Relaxed surfaces of BaLaO (P4/nmm)

Miller indices refer to the conventional cell with roughly a = 4.2 Å, c = 12.9 Å. A slab's termination, or an adsorbate's site, needn't be the most stable one. Unless it was free, the lattice is the bulk crystal's, which may come from another functional.

A (001) slab (4 Ba, 4 La and 4 O atoms), relaxed in RPBE with the first 7 atoms held:
12
Lattice="4.2902 0 0 0 4.2902 0 0 0 38.4643" pbc="T T F"
Ba 1.073 1.073 13.768
Ba 3.218 3.218 17.41
La 1.073 1.073 21.055
O 3.218 1.073 22.166
O 1.073 3.218 22.166
La 3.218 3.218 23.278
Ba 1.073 1.073 26.922
La 1.073 1.073 7.941
O 3.218 1.073 9.029
O 1.073 3.218 9.029
La 3.218 3.218 10.15
Ba 3.218 3.218 30.407

A (001) slab with N added as an adsorbate (8 Ba, 8 La, 1 N and 8 O atoms, net moment 0.8 μB), relaxed in RPBE with the first 16 atoms held:
25
Lattice="4.2902 4.2902 0 -4.2902 4.2902 0 0 0 38.4643" pbc="T T F"
Ba -1.073 3.218 6.807
Ba 3.218 3.218 6.807
Ba 1.073 1.073 10.292
Ba 1.073 5.363 10.292
La -1.073 3.218 13.937
La 3.218 3.218 13.937
O -1.073 1.073 15.048
O -3.218 3.218 15.048
O 1.073 3.218 15.048
O -1.073 5.363 15.048
La 1.073 1.073 16.16
La 1.073 5.363 16.16
Ba -1.073 3.218 19.805
Ba 3.218 3.218 19.805
Ba 1.073 1.073 23.446
Ba 1.073 5.363 23.446
La -1.193 3.217 27.4
La -0.958 7.508 27.401
O 1.069 3.219 27.934
O 1.07 7.506 28.429
O -1.076 5.363 28.452
O 3.215 5.363 28.452
La 1.07 1.388 29.692
La 1.07 5.048 29.689
N 1.071 3.217 30.817

A (001) slab with N added as an adsorbate (8 Ba, 8 La, 1 N and 8 O atoms, net moment 1.4 μB), relaxed in RPBE with the first 22 atoms held:
25
Lattice="4.2902 4.2902 0 -4.2902 4.2902 0 0 0 38.4643" pbc="T T F"
La 1.073 1.073 6.691
La 1.073 5.363 6.691
O -1.073 1.073 7.779
O -3.218 3.218 7.779
O 1.073 3.218 7.779
O -1.073 5.363 7.779
La -1.073 3.218 8.9
La 3.218 3.218 8.9
Ba 1.073 1.073 12.518
Ba 1.073 5.363 12.518
Ba -1.073 3.218 16.16
Ba 3.218 3.218 16.16
La 1.073 1.073 19.805
La 1.073 5.363 19.805
O -1.073 1.073 20.916
O -3.218 3.218 20.916
O 1.073 3.218 20.916
O -1.073 5.363 20.916
La -1.073 3.218 22.028
La 3.218 3.218 22.028
Ba 1.073 1.073 25.672
Ba 1.073 5.363 25.672
N -1.073 5.363 27.246
Ba -1.073 3.484 28.785
Ba -1.073 7.241 28.785

A (001) slab (8 Ba, 8 La and 8 O atoms, net moment 0.2 μB), relaxed in RPBE with the first 16 atoms held:
24
Lattice="4.2902 4.2902 0 -4.2902 4.2902 0 0 0 38.4643" pbc="T T F"
Ba -1.073 3.218 6.807
Ba 3.218 3.218 6.807
Ba 1.073 1.073 10.292
Ba 1.073 5.363 10.292
La -1.073 3.218 13.937
La 3.218 3.218 13.937
O -1.073 1.073 15.048
O -3.218 3.218 15.048
O 1.073 3.218 15.048
O -1.073 5.363 15.048
La 1.073 1.073 16.16
La 1.073 5.363 16.16
Ba -1.073 3.218 19.805
Ba 3.218 3.218 19.805
Ba 1.073 1.073 23.446
Ba 1.073 5.363 23.446
La -1.071 3.221 27.074
La 3.215 3.221 27.074
O -1.072 1.076 28.191
O -3.218 3.219 28.192
O 1.072 3.219 28.189
O -1.071 5.366 28.191
La 1.073 1.074 29.282
La 1.073 5.365 29.282

A (102) slab (12 Ba, 12 La and 12 O atoms), relaxed in r2SCAN:
36
Lattice="4.2087 0 0 0 31.3499 0 0 0 24.676" pbc="T T F"
O 3.157 10.689 8.163
O 3.157 26.364 8.163
Ba 3.157 0.087 8.642
La 1.052 11.548 8.588
Ba 3.157 15.761 8.642
La 1.052 27.223 8.588
Ba 1.052 4.372 8.755
Ba 1.052 20.047 8.755
La 3.157 8.582 9.154
La 3.157 24.257 9.154
O 1.052 9.504 9.732
O 1.052 25.179 9.732
O 3.157 8.4 11.5
O 3.157 24.075 11.5
La 1.052 9.307 12.155
La 1.052 24.982 12.155
Ba 3.157 13.449 12.321
Ba 3.157 29.124 12.321
Ba 1.052 2.081 12.355
Ba 1.052 17.755 12.355
La 3.157 6.222 12.521
La 3.157 21.897 12.521
O 1.052 7.129 13.176
O 1.052 22.804 13.176
O 3.157 6.025 14.944
O 3.157 21.7 14.944
La 1.052 6.947 15.522
La 1.052 22.622 15.522
Ba 3.157 11.158 15.921
Ba 3.157 26.832 15.921
Ba 1.052 15.443 16.034
Ba 1.052 31.118 16.034
La 3.157 3.981 16.088
La 3.157 19.656 16.088
O 1.052 4.841 16.513
O 1.052 20.516 16.513

A (001) slab (4 Ba, 4 La and 4 O atoms, net moment 0.5 μB), relaxed in r2SCAN with the first 6 atoms held:
12
Lattice="4.2087 0 0 0 4.2087 0 0 0 38.5711" pbc="T T F"
Ba 1.052 1.052 13.845
Ba 3.157 3.157 17.448
La 1.052 1.052 21.123
O 3.157 1.052 22.258
O 1.052 3.157 22.258
La 3.157 3.157 23.393
La 1.052 1.052 7.905
O 3.157 1.052 9.039
O 1.052 3.157 9.039
La 3.157 3.157 10.167
Ba 1.052 1.052 27.14
Ba 3.157 3.157 30.661

A (203) slab (12 Ba, 12 La and 12 O atoms, net moment 0.4 μB), relaxed in r2SCAN:
36
Lattice="4.2087 0 0 0 29.3056 0 0 0 26.2731" pbc="T T F"
La 3.157 26.767 8.006
Ba 1.052 22.739 8.343
O 1.052 27.565 8.403
O 3.157 13.371 8.628
Ba 3.157 18.604 8.611
La 1.052 14.265 9
La 3.157 11.372 9.855
Ba 1.052 7.188 10.125
O 1.052 12.341 10.308
O 3.157 26.994 10.276
Ba 3.157 2.992 10.492
La 1.052 28.027 10.714
La 3.157 25.064 11.714
Ba 1.052 20.859 12.09
O 3.157 11.529 12.196
O 1.052 26.152 12.19
Ba 3.157 16.645 12.339
La 1.052 12.533 12.731
La 3.157 9.526 13.515
Ba 1.052 5.403 13.933
O 1.052 10.522 14.045
O 3.157 25.198 14.087
Ba 3.157 1.183 14.19
La 1.052 26.291 14.562
La 3.157 23.331 15.57
Ba 1.052 19.051 15.78
O 3.157 9.708 15.947
O 1.052 24.361 16.005
Ba 3.157 14.882 16.167
La 1.052 10.683 16.386
La 3.157 7.798 17.264
O 1.052 8.697 17.632
Ba 1.052 3.444 17.665
O 3.157 23.795 17.88
Ba 3.157 28.615 17.942
La 1.052 24.596 18.277

A (103) slab (16 Ba, 16 La and 16 O atoms), relaxed in r2SCAN with the first 20 atoms held:
48
Lattice="4.2087 0 0 0 36.5661 0 0 0 27.6979" pbc="T T F"
La 3.157 12.376 11.682
La 1.052 15.471 11.728
La 3.157 30.659 11.682
La 1.052 33.754 11.728
O 1.052 13.197 12.466
O 1.052 31.48 12.466
Ba 3.157 1.299 12.744
Ba 3.157 19.582 12.744
Ba 1.052 5.358 13.71
Ba 1.052 23.641 13.71
O 3.157 11.743 13.988
O 3.157 30.026 13.988
La 3.157 9.469 14.726
La 3.157 27.752 14.726
La 1.052 12.564 14.772
La 1.052 30.847 14.772
O 1.052 10.29 15.51
O 1.052 28.573 15.51
Ba 3.157 16.675 15.788
Ba 3.157 34.959 15.788
O 3.157 17.587 8.163
O 3.157 35.87 8.163
La 3.157 15.35 8.656
La 3.157 33.633 8.656
La 1.052 0.081 8.775
La 1.052 18.364 8.775
O 1.052 16.069 9.386
O 1.052 34.352 9.386
Ba 3.157 4.199 9.646
Ba 3.157 22.482 9.646
Ba 1.052 8.316 10.644
Ba 1.052 26.599 10.644
O 3.157 14.635 10.885
O 3.157 32.918 10.885
Ba 1.052 2.475 16.756
Ba 1.052 20.758 16.756
O 3.157 8.903 17.07
O 3.157 27.186 17.07
La 3.157 6.657 17.684
La 3.157 24.94 17.684
La 1.052 9.674 17.792
La 1.052 27.957 17.792
O 1.052 7.393 18.319
O 1.052 25.677 18.319
Ba 3.157 13.718 18.847
Ba 3.157 32.001 18.847
Ba 1.052 17.69 19.713
Ba 1.052 35.973 19.713

A (203) slab (12 Ba, 12 La and 12 O atoms, net moment 5 μB), relaxed in r2SCAN:
36
Lattice="4.2087 0 0 0 29.3056 0 0 0 27.1942" pbc="T T F"
O 3.157 11.646 8.071
Ba 3.157 16.794 8.089
La 1.052 12.549 8.413
La 3.157 9.676 9.335
Ba 1.052 5.452 9.487
O 1.052 10.673 9.787
Ba 3.157 1.172 9.96
O 3.157 25.393 10.171
La 1.052 26.283 10.543
La 3.157 23.35 11.3
Ba 1.052 19.112 11.406
O 3.157 9.799 11.683
Ba 3.157 14.937 11.826
O 1.052 24.268 11.789
La 1.052 10.775 12.209
La 3.157 7.769 12.975
Ba 1.052 3.596 13.265
O 1.052 8.787 13.544
O 3.157 23.385 13.65
Ba 3.157 28.576 13.929
La 1.052 24.403 14.22
La 3.157 21.397 14.986
O 3.157 7.904 15.405
Ba 1.052 17.235 15.368
O 1.052 22.373 15.511
Ba 3.157 13.06 15.788
La 1.052 8.822 15.895
La 3.157 5.889 16.651
O 1.052 6.779 17.024
Ba 1.052 1.694 17.234
O 3.157 21.499 17.407
Ba 3.157 26.72 17.707
La 1.052 22.496 17.86
La 3.157 19.623 18.781
Ba 1.052 15.378 19.105
O 1.052 20.526 19.123

A (111) slab (16 Ba, 16 La and 16 O atoms), relaxed in r2SCAN:
48
Lattice="5.952 0 0 0 27.1077 0 0 0 26.9152" pbc="T T F"
La 2.976 1.42 8.184
La 0 14.974 8.184
Ba 0 5.076 8.587
Ba 2.976 18.63 8.587
O 1.606 0.1 9.204
O 4.346 0.1 9.204
O 1.37 13.654 9.204
O 4.582 13.654 9.204
Ba 2.976 8.515 9.257
Ba 0 22.069 9.257
La 0 12.118 10.33
La 2.976 25.672 10.33
La 0 0.754 10.741
La 2.976 14.308 10.741
Ba 2.976 4.382 11.51
Ba 0 17.936 11.51
O 1.487 12.848 12.007
O 4.465 12.848 12.007
O 1.489 26.402 12.007
O 4.463 26.402 12.007
Ba 0 7.892 12.341
Ba 2.976 21.446 12.341
La 2.976 11.462 13.223
La 0 25.016 13.223
La 2.976 0.131 13.692
La 0 13.685 13.692
Ba 0 3.701 14.574
Ba 2.976 17.255 14.574
O 1.489 12.299 14.908
O 4.463 12.299 14.908
O 1.487 25.853 14.908
O 4.465 25.853 14.908
Ba 2.976 7.212 15.405
Ba 0 20.766 15.405
La 0 10.839 16.175
La 2.976 24.393 16.175
La 2.976 13.029 16.585
La 0 26.583 16.585
Ba 2.976 3.078 17.659
O 1.606 11.493 17.711
O 4.346 11.493 17.711
Ba 0 16.632 17.659
O 1.37 25.047 17.711
O 4.582 25.047 17.711
Ba 0 6.518 18.328
Ba 2.976 20.072 18.328
La 2.976 10.174 18.731
La 0 23.727 18.731

A (104) slab (16 Ba, 16 La and 16 O atoms), relaxed in r2SCAN:
48
Lattice="4.2087 0 0 0 42.8141 0 0 0 25.1328" pbc="T T F"
Ba 3.157 13.949 8.022
Ba 3.157 35.356 8.022
O 3.157 5.744 8.29
O 3.157 27.151 8.29
La 3.157 3.454 8.576
La 3.157 24.861 8.576
La 1.052 6.421 9.005
La 1.052 27.828 9.005
Ba 1.052 17.778 9.326
Ba 1.052 39.185 9.326
O 1.052 4.116 9.386
O 1.052 25.523 9.386
Ba 3.157 10.389 10.553
Ba 3.157 31.796 10.553
O 3.157 2.504 10.678
O 3.157 23.911 10.678
La 3.157 0.148 11.047
La 3.157 21.555 11.047
La 1.052 3.21 11.654
La 1.052 24.617 11.654
O 1.052 0.828 11.935
O 1.052 22.235 11.935
Ba 1.052 14.346 12.036
Ba 1.052 35.753 12.036
Ba 3.157 7.062 13.096
Ba 3.157 28.469 13.096
O 3.157 20.579 13.198
O 3.157 41.986 13.198
La 3.157 18.197 13.479
La 3.157 39.604 13.479
La 1.052 21.259 14.086
La 1.052 42.666 14.086
O 1.052 18.903 14.455
O 1.052 40.31 14.455
Ba 1.052 11.018 14.58
Ba 1.052 32.425 14.58
O 3.157 17.291 15.747
O 3.157 38.698 15.747
Ba 3.157 3.629 15.807
Ba 3.157 25.036 15.807
La 3.157 14.987 16.128
La 3.157 36.394 16.128
La 1.052 17.953 16.557
La 1.052 39.36 16.557
O 1.052 15.663 16.842
O 1.052 37.07 16.842
Ba 1.052 7.458 17.11
Ba 1.052 28.865 17.11

A (107) slab (24 Ba, 24 La and 24 O atoms, net moment 1.9 μB), relaxed in r2SCAN with the first 36 atoms held:
72
Lattice="4.2087 0 0 0 64.5849 0 0 0 28.8193" pbc="T T F"
Ba 1.052 10.164 12.302
Ba 1.052 42.457 12.302
O 1.052 21.733 12.382
O 1.052 54.026 12.382
La 1.052 24.118 12.556
La 1.052 56.41 12.556
La 3.157 17.429 13.07
La 3.157 49.721 13.07
O 3.157 19.813 13.244
O 3.157 52.106 13.244
Ba 3.157 31.382 13.324
Ba 3.157 63.675 13.324
Ba 1.052 6.325 14.026
Ba 1.052 38.617 14.026
O 1.052 17.894 14.106
O 1.052 50.186 14.106
La 1.052 20.278 14.279
La 1.052 52.571 14.279
La 3.157 13.589 14.794
La 3.157 45.882 14.794
O 3.157 15.974 14.967
Ba 3.157 27.543 15.047
O 3.157 48.266 14.967
Ba 3.157 59.835 15.047
Ba 1.052 2.485 15.749
Ba 1.052 34.777 15.749
O 1.052 14.054 15.829
O 1.052 46.346 15.829
La 1.052 16.438 16.003
La 1.052 48.731 16.003
La 3.157 9.749 16.517
La 3.157 42.042 16.517
O 3.157 12.134 16.691
O 3.157 44.426 16.691
Ba 3.157 23.703 16.77
Ba 3.157 55.995 16.77
La 3.157 28.901 8.002
La 3.157 61.187 8.007
O 3.157 31.185 8.3
O 3.157 63.474 8.3
Ba 3.157 10.795 8.408
O 1.052 29.334 8.946
O 1.052 61.633 8.941
La 1.052 31.685 9.152
La 1.052 63.978 9.153
La 3.157 25.052 9.632
La 3.157 57.361 9.633
O 3.157 27.442 9.806
O 3.157 59.745 9.826
Ba 3.157 6.809 9.984
Ba 3.157 39.113 10.138
Ba 1.052 14.187 10.564
O 1.052 25.527 10.615
O 1.052 57.835 10.626
La 1.052 27.899 10.901
La 1.052 60.207 10.914
La 3.157 53.55 11.346
La 3.157 21.256 11.361
O 3.157 23.636 11.504
O 3.157 55.928 11.496
Ba 3.157 35.164 11.611
Ba 3.157 2.877 11.67
O 1.052 10.279 17.354
O 1.052 42.581 17.366
Ba 1.052 63.178 17.428
Ba 1.052 30.853 17.457
La 1.052 12.566 17.649
La 1.052 44.855 17.643
Ba 3.157 19.757 18.506
Ba 1.052 59.291 19.082
Ba 1.052 27.095 19.274
Ba 1.052 23.171 20.737

A (207) slab (16 Ba, 16 La and 16 O atoms, net moment 0.1 μB), relaxed in r2SCAN:
48
Lattice="4.2087 0 0 0 39.5898 0 0 0 27.0458" pbc="T T F"
O 3.157 38.82 8.293
Ba 1.052 11.346 8.438
La 3.157 36.554 8.735
Ba 3.157 25.667 8.811
La 1.052 39.558 8.95
O 3.157 17.504 9.51
O 1.052 37.275 9.502
La 3.157 15.186 9.854
Ba 1.052 29.572 9.908
Ba 3.157 4.052 9.962
La 1.052 18.181 10.186
O 1.052 15.901 10.668
O 3.157 35.762 10.904
Ba 1.052 8.022 11.189
Ba 3.157 22.23 11.527
La 3.157 33.434 11.479
La 1.052 36.516 11.829
O 3.157 14.336 12.041
O 1.052 34.172 12.3
La 3.157 11.972 12.488
Ba 1.052 26.335 12.754
La 1.052 15.047 12.937
Ba 3.157 0.781 12.998
O 1.052 12.711 13.394
O 3.157 32.58 13.652
Ba 1.052 4.92 14.048
La 3.157 30.244 14.108
Ba 3.157 18.956 14.291
La 1.052 33.319 14.558
O 3.157 11.119 14.746
O 1.052 30.955 15.004
La 3.157 8.775 15.217
Ba 1.052 23.061 15.519
La 1.052 11.857 15.567
Ba 3.157 37.269 15.856
O 1.052 9.529 16.142
O 3.157 29.39 16.377
La 3.157 27.11 16.859
Ba 1.052 1.649 17.084
Ba 3.157 15.719 17.138
La 1.052 30.105 17.192
O 3.157 8.016 17.543
O 1.052 27.787 17.536
La 3.157 5.733 18.096
Ba 1.052 19.624 18.235
La 1.052 8.737 18.31
Ba 3.157 33.945 18.608
O 1.052 6.471 18.753
